Relaxed structures from a DFT study of Nb in place of Ta at the 180° domain wall on (11-20) in R3c LiTaO3

They can include metastable forms and reference structures, such as a clean host or a free molecule. Learned potentials proposed many of the starting structures, and made any amorphous part.

The defect with the wall at one place (Li44NbO132Ta43), relaxed in r2SCAN+rVV10:
220
Lattice="9.1771 2.954 0 -9.1771 5.908 0 4.5895 1.4774 28.1555" pbc="T T T"
O -1.566 2.264 0.306
O 3.02 4.873 0.334
O -6.155 5.218 0.305
O -1.568 7.827 0.336
O 3.115 2.044 0.644
O -1.473 4.998 0.644
Ta 1.833 0.613 1.282
Ta -2.756 3.567 1.282
Li 0.22 3.584 1.305
Ta 4.124 3.576 1.275
Li 7.075 3.58 1.305
Li -4.369 6.538 1.306
Ta -0.463 6.529 1.276
Li 2.487 6.533 1.304
O 5.407 4.999 1.932
O 0.819 7.952 1.932
O 5.405 2.292 2.213
O 0.817 5.246 2.213
O 0.826 1.934 2.271
O -3.763 4.888 2.271
O -1.464 3.395 2.837
O -6.052 6.349 2.836
O 3.124 3.762 2.929
O -1.465 6.715 2.929
O 7.713 3.514 3.188
O 3.124 6.468 3.188
Ta -0.49 2.063 3.838
Li 2.495 2.084 3.835
Ta 6.392 2.063 3.848
Ta -5.079 5.016 3.838
Li -2.094 5.038 3.835
Ta 1.803 5.017 3.848
Li 4.774 5.02 3.844
Li 0.185 7.975 3.844
O 0.829 3.509 4.497
O -3.76 6.463 4.496
O 0.835 0.802 4.754
O 5.433 3.405 4.839
O -3.754 3.756 4.753
O 0.844 6.359 4.839
O 3.139 4.883 5.399
O -1.45 7.837 5.399
O -1.46 2.279 5.484
O -6.049 5.233 5.484
O 3.123 2.032 5.742
O -1.465 4.986 5.741
Ta 1.804 0.586 6.402
Ta -2.785 3.54 6.401
Ta 4.097 3.54 6.392
Li 7.068 3.543 6.394
Li 0.2 3.562 6.404
Li -4.389 6.516 6.404
Ta -0.492 6.494 6.392
Li 2.479 6.497 6.394
O 5.417 4.992 7.05
O 0.829 7.946 7.05
O 5.418 2.286 7.309
O 0.829 5.24 7.309
O 0.83 1.92 7.401
O -3.759 4.874 7.401
O -1.469 3.413 7.966
O 3.11 3.77 8.025
O -6.058 6.366 7.967
O -1.478 6.724 8.025
O 7.7 3.523 8.305
O 3.112 6.476 8.305
Li 2.512 2.107 8.932
Li -2.075 5.061 8.934
Li 4.779 5.057 8.935
Li 0.19 8.011 8.934
Ta -0.463 2.089 8.957
Ta 6.417 2.1 8.965
Ta -5.05 5.042 8.956
Ta 1.828 5.054 8.965
O 0.82 3.523 9.594
O -3.769 6.477 9.593
O 5.314 3.397 9.903
O 9.905 3.743 9.931
O 0.724 6.351 9.903
O 5.316 6.698 9.932
O 3.039 4.851 10.546
O -1.549 7.806 10.546
O 7.632 5.198 10.574
O 3.044 8.15 10.574
O 2.948 2.116 10.883
O -1.642 5.072 10.885
Ta -2.646 3.539 11.516
Li 1.262 3.534 11.545
Ta 4.233 3.548 11.521
Li 8.166 3.534 11.543
Ta -7.234 6.491 11.513
Li -3.329 6.487 11.546
Ta -0.356 6.503 11.522
Li 3.578 6.488 11.545
O 5.242 5.073 12.171
O 0.655 8.027 12.172
O 0.661 1.872 12.451
O 5.237 2.228 12.509
O -3.929 4.825 12.455
O 0.648 5.181 12.509
O 2.936 3.721 13.074
O -1.651 6.675 13.075
O -1.654 3.352 13.173
O -6.241 6.307 13.171
O 7.528 3.605 13.428
O 2.94 6.558 13.43
Li 3.565 2.077 14.077
Li -1.023 5.031 14.076
Ta 8.858 5.049 14.083
Ta 1.967 5.053 14.079
Li 5.873 5.052 14.079
Ta -2.621 8.008 14.08
Li 1.285 8.008 14.084
Ta 4.264 8.006 14.087
O 0.641 3.611 14.734
O -3.948 6.566 14.735
O 5.226 3.366 14.99
O 0.637 6.32 14.989
O 9.807 3.717 15.084
O 5.219 6.67 15.087
O 7.519 5.184 15.649
O 2.929 8.142 15.649
O 2.929 4.837 15.721
O -1.66 7.79 15.721
O 2.932 2.132 15.986
O -1.658 5.083 15.985
Li 1.291 3.565 16.641
Ta 4.266 3.565 16.641
Li 8.186 3.56 16.634
Li -3.291 6.526 16.639
Ta -0.319 6.518 16.641
Li 3.581 6.516 16.639
Ta 6.568 6.512 16.632
Ta 1.978 9.473 16.644
O 5.22 5.089 17.29
O 0.632 8.041 17.29
O 5.221 2.238 17.634
O 9.812 4.844 17.554
O 0.63 5.19 17.632
O 5.226 7.802 17.555
O 2.926 3.716 18.197
O -1.665 6.67 18.196
O 7.513 6.318 18.286
O 2.92 9.277 18.288
O 7.519 3.614 18.541
O 2.923 6.565 18.538
Li 3.573 2.086 19.195
Li -1.006 5.044 19.197
Li 5.878 5.041 19.195
Ta 1.98 5.052 19.195
Ta 8.863 5.05 19.199
Ta -2.608 8.008 19.193
Li 1.312 7.998 19.199
Nb 4.296 7.999 19.197
O 0.635 3.613 19.851
O -3.954 6.564 19.851
O 5.223 3.363 20.106
O 0.632 6.317 20.107
O 9.808 3.719 20.197
O 5.219 6.668 20.192
O 2.935 4.845 20.837
O 7.514 5.193 20.76
O -1.657 7.796 20.835
O 2.92 8.143 20.764
O 2.928 2.133 21.102
O -1.664 5.086 21.102
Li 3.583 6.523 21.75
Li 1.293 3.559 21.758
Ta 4.268 3.564 21.755
Li 8.18 3.566 21.752
Li -3.292 6.513 21.765
Ta -0.32 6.519 21.756
Ta 6.569 6.517 21.764
Ta 1.978 9.469 21.751
O 5.228 5.085 22.406
O 0.634 8.04 22.407
O 5.224 2.235 22.744
O 9.812 4.837 22.674
O 0.634 5.187 22.744
O 5.223 7.788 22.671
O 2.925 3.717 23.306
O -1.666 6.67 23.306
O 7.525 6.323 23.407
O 2.932 9.273 23.405
O 7.524 3.613 23.658
O 2.935 6.565 23.658
Li 3.581 2.099 24.311
Li 5.86 5.028 24.319
Ta 8.857 5.048 24.317
Li -1.004 5.056 24.314
Ta 1.971 5.051 24.309
Ta -2.617 8.006 24.308
Li 1.272 7.984 24.316
Ta 4.262 8.006 24.315
O 0.649 3.603 24.964
O -3.941 6.558 24.962
O 5.23 3.351 25.221
O 0.641 6.306 25.22
O 9.822 3.717 25.319
O 5.233 6.673 25.317
O 2.955 4.824 25.939
O 7.532 5.18 25.884
O -1.633 7.779 25.939
O 2.945 8.134 25.885
O 12.127 5.072 26.222
O 7.539 8.027 26.221
Li 8.145 3.533 26.849
Li -3.304 6.487 26.849
Li 3.559 6.487 26.849
Li 1.284 3.533 26.85
Ta 4.238 3.537 26.88
Ta -0.351 6.491 26.88
Ta 6.529 6.502 26.872
Ta 1.942 9.455 26.875
O 5.243 5.069 27.508
O 0.655 8.023 27.51
O 5.34 2.241 27.819
O 9.924 4.849 27.847
O 0.752 5.196 27.818
O 5.335 7.803 27.846

The defect with the wall at one place (Li44NbO132Ta43), relaxed in r2SCAN+rVV10:
220
Lattice="9.1771 2.954 0 -9.1771 5.908 0 4.5895 1.4774 28.1555" pbc="T T T"
O -1.554 2.267 0.308
O 3.031 4.875 0.336
O -6.142 5.22 0.307
O -1.558 7.829 0.336
O 3.127 2.047 0.646
O -1.462 5.001 0.645
Ta 1.841 0.616 1.284
Ta -2.749 3.57 1.28
Li 0.225 3.584 1.306
Ta 4.133 3.579 1.275
Li 7.086 3.583 1.305
Li -4.365 6.538 1.307
Ta -0.456 6.533 1.275
Li 2.497 6.538 1.306
O 5.42 4.999 1.933
O 0.832 7.952 1.933
O 5.415 2.292 2.216
O 0.827 5.246 2.216
O 0.838 1.936 2.27
O -3.752 4.891 2.269
O -1.452 3.399 2.835
O -6.039 6.351 2.837
O 3.14 3.765 2.934
O -1.448 6.719 2.934
O 7.723 3.513 3.19
O 3.135 6.467 3.193
Ta -0.486 2.068 3.84
Li 2.51 2.089 3.836
Ta 6.399 2.066 3.847
Ta -5.068 5.018 3.841
Li -2.08 5.041 3.839
Ta 1.81 5.019 3.846
Li 4.79 5.019 3.844
Li 0.198 7.97 3.842
O 0.847 3.504 4.495
O -3.742 6.46 4.497
O 0.847 0.795 4.747
O -3.739 3.751 4.749
O 5.445 3.4 4.848
O 0.858 6.355 4.849
O 3.147 4.883 5.411
O -1.441 7.838 5.41
O -1.442 2.279 5.481
O -6.03 5.237 5.484
O 3.142 2.032 5.749
O -1.441 4.985 5.746
Ta 1.802 0.6 6.392
Ta -2.785 3.557 6.405
Li 0.192 3.551 6.402
Ta 4.102 3.553 6.4
Li 7.076 3.557 6.398
Li -4.39 6.503 6.407
Ta -0.487 6.506 6.4
Li 2.484 6.511 6.391
O 5.441 4.985 7.053
O 0.857 7.939 7.053
O 5.436 2.274 7.318
O 0.85 5.228 7.319
O 0.856 1.925 7.394
O -3.728 4.883 7.389
O -1.438 3.399 7.958
O 3.147 3.754 8.049
O -6.027 6.357 7.962
O -1.439 6.708 8.048
O 7.736 3.504 8.305
O 3.147 6.461 8.301
Ta -0.493 2.067 8.956
Li 2.491 2.074 8.96
Ta 6.39 2.065 8.961
Nb -5.104 5.025 8.958
Li -2.122 5.028 8.957
Ta 1.8 5.017 8.963
Li 4.796 5.032 8.961
Li 0.199 7.982 8.959
O 0.851 3.504 9.614
O -3.731 6.46 9.616
O 10.036 3.753 9.868
O 5.45 6.703 9.867
O 5.444 3.402 9.958
O 0.859 6.356 9.958
O 3.149 4.88 10.521
O -1.437 7.836 10.522
O 7.734 5.227 10.601
O 3.144 8.177 10.599
O 3.15 2.028 10.863
O -1.439 4.985 10.864
Li 0.184 3.558 11.522
Ta 4.103 3.552 11.514
Li 7.078 3.552 11.514
Ta 10.98 3.56 11.524
Li -4.39 6.509 11.514
Ta -0.488 6.506 11.514
Li 2.484 6.5 11.517
Ta 6.392 6.507 11.512
O 5.437 4.986 12.17
O 0.851 7.943 12.168
O 5.44 2.281 12.434
O 0.853 5.236 12.434
O 0.851 1.934 12.506
O -3.736 4.884 12.505
O -1.437 3.402 13.069
O -6.026 6.356 13.067
O 3.143 3.751 13.164
O -1.445 6.707 13.165
O 7.729 3.507 13.419
O 3.14 6.46 13.419
Li 2.495 2.065 14.075
Ta 6.402 2.065 14.076
Li -2.094 5.017 14.07
Ta 1.813 5.018 14.076
Li 4.804 5.041 14.078
Ta 8.688 5.022 14.073
Li 0.215 7.995 14.078
Ta 4.106 7.973 14.068
O 0.84 3.513 14.726
O -3.748 6.468 14.724
O 10.023 3.767 14.981
O 5.434 6.72 14.982
O 5.433 3.398 15.08
O 0.844 6.352 15.08
O 3.133 4.891 15.645
O -1.456 7.845 15.645
O 7.708 5.246 15.703
O 3.121 8.202 15.699
O 3.126 2.045 15.983
O -1.463 4.999 15.982
Li 0.203 3.584 16.612
Ta 4.136 3.569 16.633
Li 7.106 3.583 16.61
Ta 11.015 3.578 16.639
Li -4.387 6.538 16.61
Ta -0.453 6.522 16.633
Li 2.52 6.538 16.608
Ta 6.425 6.535 16.643
O 5.421 5.003 17.271
O 0.833 7.955 17.27
O 5.33 2.268 17.608
O 9.914 4.875 17.58
O 0.741 5.221 17.608
O 5.325 7.831 17.58
O 7.642 6.33 18.222
O 3.053 9.284 18.222
O 3.056 3.721 18.251
O -1.533 6.675 18.25
O 7.549 3.596 18.561
O 2.96 6.55 18.56
Li 3.59 2.062 19.22
Li -0.997 5.015 19.22
Ta 1.952 5.018 19.191
Li 5.856 5.01 19.223
Ta 8.832 5.028 19.197
Ta -2.636 7.972 19.191
Li 1.266 7.964 19.222
Ta 4.242 7.983 19.199
O 0.669 3.595 19.849
O -3.92 6.55 19.849
O 5.259 3.348 20.13
O 0.67 6.302 20.129
O 9.838 3.705 20.188
O 5.25 6.66 20.188
O 2.952 4.833 20.846
O 7.539 5.198 20.753
O -1.636 7.786 20.846
O 2.95 8.152 20.753
O 2.952 2.126 21.104
O -1.637 5.08 21.104
Li 1.302 3.575 21.761
Ta 4.273 3.578 21.764
Li 8.169 3.557 21.751
Li -3.287 6.528 21.761
Ta -0.316 6.531 21.764
Li 3.581 6.511 21.751
Ta 6.566 6.532 21.753
Ta 1.977 9.486 21.755
O 5.246 5.085 22.413
O 0.658 8.039 22.413
O 9.829 4.838 22.67
O 5.241 7.793 22.67
O 5.231 2.235 22.756
O 0.643 5.189 22.756
O 2.937 3.712 23.315
O -1.652 6.666 23.315
O 7.535 6.315 23.401
O 2.947 9.27 23.401
O 7.541 3.608 23.658
O 2.952 6.562 23.658
Li 3.596 2.098 24.311
Li 5.875 5.034 24.32
Li -0.992 5.051 24.31
Ta 1.979 5.055 24.308
Ta 8.86 5.055 24.317
Ta -2.61 8.008 24.307
Li 1.287 7.987 24.32
Ta 4.272 8.008 24.317
O 0.658 3.603 24.967
O -3.931 6.557 24.967
O 5.246 3.355 25.225
O 0.658 6.309 25.225
O 9.834 3.722 25.318
O 5.245 6.675 25.318
O 2.965 4.824 25.942
O 7.544 5.182 25.883
O -1.623 7.779 25.941
O 2.956 8.136 25.883
O 12.141 5.072 26.223
O 7.552 8.026 26.221
Li 8.15 3.533 26.849
Li 3.563 6.487 26.849
Li 1.297 3.537 26.85
Ta 4.247 3.54 26.881
Li -3.293 6.492 26.852
Ta -0.343 6.496 26.881
Ta 6.538 6.505 26.874
Ta 1.949 9.459 26.873
O 5.255 5.072 27.51
O 0.666 8.027 27.511
O 5.351 2.244 27.821
O 9.937 4.852 27.849
O 0.761 5.197 27.819
O 5.348 7.806 27.849

The defect with the wall at one place (Li44NbO132Ta43), relaxed in r2SCAN+rVV10:
220
Lattice="9.1771 2.954 0 -9.1771 5.908 0 4.5895 1.4774 28.1555" pbc="T T T"
O -1.566 2.265 0.307
O 3.02 4.873 0.335
O -6.155 5.219 0.307
O -1.569 7.827 0.335
O 3.115 2.045 0.645
O -1.474 4.998 0.645
Ta 1.833 0.612 1.282
Ta -2.755 3.565 1.281
Li 0.22 3.584 1.306
Ta 4.124 3.576 1.275
Li 7.073 3.579 1.304
Li -4.369 6.538 1.306
Ta -0.465 6.53 1.274
Li 2.485 6.533 1.304
O 5.407 4.999 1.933
O 0.818 7.953 1.933
O 5.405 2.292 2.214
O 0.817 5.247 2.214
O 0.826 1.935 2.272
O -3.762 4.889 2.272
O -1.464 3.396 2.837
O -6.052 6.349 2.837
O 3.124 3.762 2.93
O -1.465 6.716 2.93
O 7.712 3.514 3.188
O 3.124 6.468 3.188
Ta -0.49 2.063 3.838
Li 2.495 2.084 3.834
Ta 6.392 2.063 3.847
Ta -5.077 5.016 3.837
Li -2.092 5.037 3.836
Ta 1.803 5.017 3.848
Li 4.775 5.02 3.845
Li 0.185 7.973 3.844
O 0.829 3.509 4.497
O -3.759 6.463 4.498
O 0.835 0.801 4.754
O 5.433 3.405 4.84
O -3.753 3.756 4.755
O 0.845 6.359 4.84
O 3.139 4.882 5.399
O -1.45 7.837 5.399
O -1.459 2.278 5.485
O -6.047 5.232 5.485
O 3.124 2.031 5.741
O -1.465 4.986 5.742
Ta 1.807 0.583 6.398
Ta -2.783 3.539 6.404
Ta 4.097 3.539 6.392
Li 7.067 3.543 6.394
Li 0.201 3.563 6.402
Li -4.385 6.515 6.405
Ta -0.492 6.494 6.392
Li 2.48 6.495 6.395
O 5.417 4.991 7.051
O 0.83 7.946 7.051
O 5.417 2.285 7.31
O 0.83 5.24 7.31
O 0.832 1.92 7.399
O -3.758 4.873 7.403
O -1.468 3.411 7.967
O 3.111 3.77 8.026
O -6.057 6.366 7.967
O -1.478 6.724 8.025
O 7.701 3.522 8.305
O 3.112 6.476 8.307
Li 2.52 2.106 8.935
Li -2.073 5.062 8.932
Li 4.778 5.056 8.935
Li 0.194 8.009 8.937
Ta -0.453 2.084 8.951
Ta 6.418 2.101 8.966
Ta -5.05 5.044 8.958
Ta 1.829 5.054 8.965
O 0.82 3.522 9.595
O -3.768 6.476 9.594
O 5.314 3.397 9.905
O 9.904 3.742 9.932
O 0.724 6.35 9.905
O 5.316 6.696 9.934
O 3.04 4.851 10.547
O -1.55 7.803 10.548
O 7.635 5.193 10.573
O 3.044 8.151 10.576
O 2.948 2.117 10.884
O -1.642 5.069 10.885
Ta -2.638 3.527 11.507
Li 1.261 3.533 11.546
Ta 4.231 3.548 11.523
Li 8.18 3.533 11.541
Ta -7.23 6.491 11.522
Li -3.32 6.491 11.543
Ta -0.354 6.501 11.524
Li 3.579 6.49 11.549
O 5.242 5.075 12.172
O 0.653 8.027 12.172
O 0.658 1.873 12.453
O 5.236 2.226 12.512
O -3.929 4.829 12.454
O 0.645 5.178 12.51
O 2.937 3.719 13.075
O -1.655 6.673 13.075
O -1.657 3.353 13.174
O -6.248 6.311 13.175
O 7.53 3.607 13.425
O 2.934 6.558 13.424
Li 3.562 2.073 14.077
Li -1.02 5.031 14.077
Ta 1.973 5.06 14.077
Li 5.879 5.054 14.079
Ta 8.858 5.058 14.087
Ta -2.614 8.016 14.075
Li 1.316 8.008 14.083
Nb 4.292 8.008 14.084
O 0.64 3.613 14.738
O -3.949 6.565 14.74
O 5.228 3.366 14.988
O 0.637 6.32 14.989
O 9.806 3.719 15.087
O 5.217 6.67 15.083
O 7.515 5.189 15.648
O 2.932 4.838 15.72
O -1.66 7.791 15.719
O 2.92 8.139 15.652
O 2.933 2.131 15.987
O -1.66 5.085 15.986
Li 1.294 3.565 16.641
Ta 4.269 3.565 16.638
Li 8.179 3.561 16.637
Li -3.291 6.52 16.647
Ta -0.319 6.519 16.639
Li 3.583 6.519 16.631
Ta 6.567 6.517 16.646
Ta 1.977 9.468 16.634
O 5.223 5.087 17.29
O 0.629 8.042 17.292
O 5.223 2.239 17.631
O 9.814 4.844 17.557
O 0.633 5.192 17.631
O 5.226 7.795 17.554
O 2.928 3.717 18.197
O -1.663 6.67 18.196
O 7.518 6.321 18.29
O 2.926 9.272 18.288
O 7.518 3.614 18.547
O 2.929 6.566 18.546
Li 3.58 2.088 19.195
Li -1.005 5.045 19.198
Ta 1.976 5.044 19.197
Li 5.874 5.04 19.201
Ta 8.864 5.041 19.198
Ta -2.613 7.999 19.197
Li 1.287 7.996 19.197
Ta 4.269 7.999 19.197
O 0.637 3.611 19.849
O -3.953 6.566 19.848
O 5.221 3.363 20.108
O 0.633 6.317 20.107
O 9.811 3.714 20.198
O 5.222 6.67 20.197
O 2.933 4.843 20.838
O 7.517 5.192 20.763
O -1.655 7.797 20.838
O 2.93 8.145 20.764
O 2.928 2.132 21.103
O -1.661 5.087 21.103
Li 1.293 3.56 21.758
Ta 4.269 3.564 21.757
Li 8.176 3.565 21.754
Li -3.296 6.514 21.758
Ta -0.319 6.519 21.757
Li 3.589 6.519 21.753
Ta 6.564 6.518 21.753
Ta 1.977 9.472 21.756
O 5.227 5.085 22.408
O 0.639 8.039 22.409
O 5.223 2.233 22.745
O 9.814 4.836 22.674
O 0.635 5.187 22.745
O 5.225 7.791 22.674
O 2.925 3.716 23.308
O -1.663 6.67 23.308
O 7.521 6.32 23.405
O 2.933 9.274 23.407
O 7.525 3.611 23.659
O 2.936 6.565 23.659
Li 3.582 2.099 24.313
Li 5.862 5.031 24.317
Li -1.007 5.053 24.312
Ta 1.972 5.052 24.309
Ta 8.852 5.053 24.315
Ta -2.617 8.005 24.309
Li 1.273 7.984 24.318
Ta 4.264 8.006 24.315
O 0.647 3.604 24.964
O -3.941 6.558 24.965
O 5.231 3.352 25.221
O 0.642 6.306 25.221
O 9.821 3.72 25.32
O 5.233 6.673 25.32
O 2.955 4.824 25.94
O 7.533 5.181 25.885
O -1.633 7.779 25.94
O 2.944 8.134 25.886
O 12.127 5.073 26.222
O 7.539 8.027 26.222
Li 1.285 3.533 26.85
Li 8.146 3.533 26.849
Li 3.557 6.487 26.849
Ta 4.238 3.538 26.88
Li -3.304 6.487 26.85
Ta -0.351 6.492 26.88
Ta 6.529 6.502 26.873
Ta 1.94 9.456 26.872
O 5.243 5.07 27.51
O 0.655 8.024 27.51
O 5.34 2.242 27.82
O 9.924 4.85 27.848
O 0.751 5.196 27.82
O 5.335 7.804 27.848

The defect with the wall at one place (Li44NbO132Ta43), relaxed in r2SCAN+rVV10:
220
Lattice="9.1771 2.954 0 -9.1771 5.908 0 4.5895 1.4774 28.1555" pbc="T T T"
O -1.566 2.265 0.305
O 3.018 4.875 0.337
O -6.154 5.219 0.305
O -1.571 7.829 0.337
O 3.115 2.046 0.644
O -1.473 5 0.644
Ta 1.832 0.614 1.283
Ta -2.757 3.567 1.282
Li 0.214 3.583 1.306
Ta 4.121 3.579 1.273
Li 7.073 3.583 1.304
Li -4.374 6.537 1.306
Ta -0.467 6.533 1.273
Li 2.485 6.537 1.305
O 5.408 4.998 1.933
O 0.82 7.951 1.933
O 5.402 2.292 2.217
O 0.814 5.246 2.217
O 0.827 1.935 2.268
O -3.762 4.889 2.268
O -1.461 3.395 2.833
O -6.05 6.348 2.833
O 3.127 3.764 2.934
O -1.462 6.718 2.934
O 7.711 3.511 3.19
O 3.123 6.465 3.19
Ta -0.492 2.061 3.84
Li 2.499 2.083 3.836
Ta 6.388 2.062 3.845
Ta -5.079 5.015 3.84
Li -2.09 5.037 3.837
Ta 1.799 5.016 3.845
Li 4.78 5.017 3.843
Li 0.191 7.971 3.842
O 0.831 3.506 4.496
O -3.757 6.46 4.496
O 0.839 0.797 4.747
O -3.75 3.752 4.748
O 5.433 3.4 4.85
O 0.845 6.354 4.85
O 3.134 4.883 5.412
O -1.455 7.838 5.412
O -1.46 2.278 5.477
O -6.048 5.232 5.477
O 3.132 2.034 5.744
O -1.456 4.988 5.745
Ta 1.798 0.596 6.401
Ta -2.791 3.551 6.403
Li 0.179 3.555 6.403
Ta 4.092 3.551 6.396
Li 7.061 3.554 6.394
Li -4.409 6.509 6.404
Ta -0.497 6.505 6.396
Li 2.473 6.508 6.394
O 5.426 4.988 7.054
O 0.837 7.942 7.054
O 5.423 2.279 7.321
O 0.835 5.233 7.321
O 0.84 1.93 7.385
O -3.749 4.884 7.387
O -1.449 3.4 7.948
O -6.038 6.354 7.948
O 3.133 3.751 8.051
O -1.456 6.705 8.05
O 7.714 3.506 8.302
O 3.126 6.46 8.301
Ta -0.491 2.061 8.95
Li 2.487 2.062 8.957
Ta 6.392 2.061 8.959
Ta -5.083 5.017 8.952
Li -2.102 5.017 8.955
Ta 1.803 5.016 8.958
Li 4.793 5.036 8.962
Li 0.206 7.991 8.964
O 0.828 3.512 9.607
O -3.761 6.465 9.608
O 10.009 3.765 9.863
O 5.42 6.717 9.864
O 5.423 3.395 9.967
O 0.834 6.349 9.966
O 3.121 4.889 10.53
O -1.467 7.842 10.529
O 7.696 5.246 10.581
O 3.107 8.202 10.58
O 3.114 2.044 10.864
O -1.474 4.997 10.864
Li 0.193 3.584 11.491
Ta 4.124 3.566 11.516
Li 7.1 3.583 11.486
Ta 11.004 3.577 11.529
Li -4.403 6.538 11.493
Ta -0.462 6.519 11.516
Li 2.513 6.54 11.489
Ta 6.419 6.527 11.521
O 5.408 5.001 12.154
O 0.82 7.954 12.154
O 0.721 1.924 12.46
O 5.315 2.264 12.496
O -3.863 4.88 12.456
O 0.724 5.217 12.495
O -1.553 3.374 13.106
O 3.044 3.717 13.136
O -6.143 6.329 13.103
O -1.547 6.672 13.135
O 7.537 3.596 13.44
O 2.944 6.548 13.44
Li 3.582 2.053 14.102
Li -1.004 5.013 14.103
Ta 1.95 5.023 14.069
Li 5.857 5.01 14.102
Ta 8.829 5.034 14.084
Ta -2.638 7.979 14.068
Li 1.293 7.966 14.105
Nb 4.256 7.984 14.081
O 0.653 3.598 14.734
O -3.936 6.551 14.733
O 5.251 3.348 15.013
O 0.661 6.303 15.014
O 9.826 3.707 15.067
O 5.236 6.66 15.063
O 7.523 5.199 15.633
O 2.931 8.15 15.635
O 2.937 4.831 15.731
O -1.655 7.784 15.731
O 2.942 2.127 15.989
O -1.651 5.082 15.988
Li 1.291 3.578 16.64
Ta 4.264 3.575 16.642
Li 8.156 3.553 16.636
Li -3.296 6.532 16.644
Ta -0.324 6.529 16.642
Li 3.562 6.511 16.631
Ta 6.561 6.528 16.646
Ta 1.971 9.479 16.635
O 5.231 5.09 17.292
O 0.638 8.044 17.294
O 9.815 4.844 17.549
O 5.226 7.796 17.546
O 5.219 2.24 17.644
O 0.629 5.193 17.644
O 2.928 3.712 18.206
O -1.662 6.665 18.206
O 7.522 6.316 18.282
O 2.931 9.267 18.281
O 7.52 3.611 18.546
O 2.932 6.564 18.544
Li 3.587 2.087 19.193
Li -0.997 5.043 19.195
Ta 1.974 5.043 19.195
Li 5.877 5.038 19.201
Ta 8.863 5.04 19.199
Ta -2.615 7.998 19.195
Li 1.289 7.993 19.198
Ta 4.269 7.997 19.198
O -3.953 6.562 19.85
O 0.636 3.607 19.851
O 5.224 3.365 20.112
O 0.636 6.319 20.111
O 9.814 3.713 20.193
O 5.225 6.669 20.192
O 2.931 4.842 20.841
O 7.519 5.192 20.759
O -1.658 7.797 20.841
O 2.931 8.145 20.76
O 2.93 2.131 21.102
O -1.659 5.085 21.102
Li 1.293 3.563 21.759
Ta 4.267 3.567 21.757
Li 8.172 3.564 21.755
Li -3.296 6.517 21.759
Ta -0.321 6.521 21.757
Li 3.585 6.517 21.754
Ta 6.565 6.519 21.753
Ta 1.977 9.473 21.755
O 5.227 5.086 22.407
O 0.639 8.04 22.408
O 5.222 2.234 22.747
O 9.815 4.835 22.672
O 0.633 5.188 22.747
O 5.226 7.79 22.672
O 2.924 3.716 23.308
O -1.665 6.67 23.308
O 7.523 6.319 23.403
O 2.935 9.274 23.405
O 7.525 3.611 23.659
O 2.937 6.566 23.659
Li 3.583 2.1 24.312
Li 5.861 5.03 24.317
Li -1.006 5.054 24.312
Ta 1.971 5.052 24.309
Ta 8.852 5.053 24.314
Ta -2.618 8.006 24.309
Li 1.272 7.984 24.318
Ta 4.264 8.006 24.315
O 0.647 3.604 24.964
O -3.941 6.557 24.965
O 5.231 3.353 25.221
O 0.642 6.307 25.221
O 9.822 3.72 25.319
O 5.233 6.673 25.319
O 2.955 4.824 25.939
O 7.533 5.181 25.885
O -1.633 7.779 25.939
O 2.945 8.135 25.885
O 12.127 5.072 26.222
O 7.538 8.026 26.222
Li 8.144 3.533 26.849
Li 3.555 6.487 26.849
Li 1.287 3.534 26.85
Ta 4.238 3.537 26.881
Li -3.302 6.488 26.851
Ta -0.351 6.491 26.881
Ta 6.528 6.502 26.872
Ta 1.939 9.456 26.872
O 5.244 5.07 27.51
O 0.655 8.024 27.51
O 5.34 2.241 27.818
O 9.924 4.85 27.849
O 0.752 5.195 27.818
O 5.335 7.804 27.849
